Relaxed structures from a DFT study of gaseous InH(NH2)2; name: diamidohydridoindium

They can include metastable forms and fragments. An ion may have rearranged or come apart. Learned potentials proposed many of the starting structures.

The neutral form of InH(NH2)2 (5 H, 1 In and 2 N atoms, singlet), relaxed in ωB97X-D3(BJ):
8
pbc="F F F"
In -0.68 0.086 -0.341
H -2.163 0.306 -1.142
N 0.145 1.481 0.847
H -0.166 2.438 0.852
H 1.092 1.412 1.182
N 0.333 -1.652 -0.344
H 1.287 -1.704 -0.024
H 0.152 -2.368 -1.029

The cation of InH(NH2)2 (5 H, 1 In and 2 N atoms, charge +1, doublet), relaxed in ωB97X-D3(BJ):
8
pbc="F F F"
In -0.866 -0.122 -0.624
H -2.233 0.641 -1.16
N 0.172 1.397 0.765
H -0.161 2.342 0.973
H 1.043 1.24 1.28
N 0.43 -1.556 -0.44
H 1.266 -1.5 0.118
H 0.349 -2.443 -0.912

The anion of InH(NH2)2 (5 H, 1 In and 2 N atoms, charge -1, doublet), relaxed in ωB97X-D3(BJ):
8
pbc="F F F"
In -0.466 0.228 -0.783
H -2.249 0.401 -0.876
N 0.203 1.32 0.935
H -0.283 2.209 1.018
H 1.188 1.558 0.86
N 0.148 -1.777 -0.348
H 0.885 -1.726 0.353
H 0.575 -2.214 -1.159
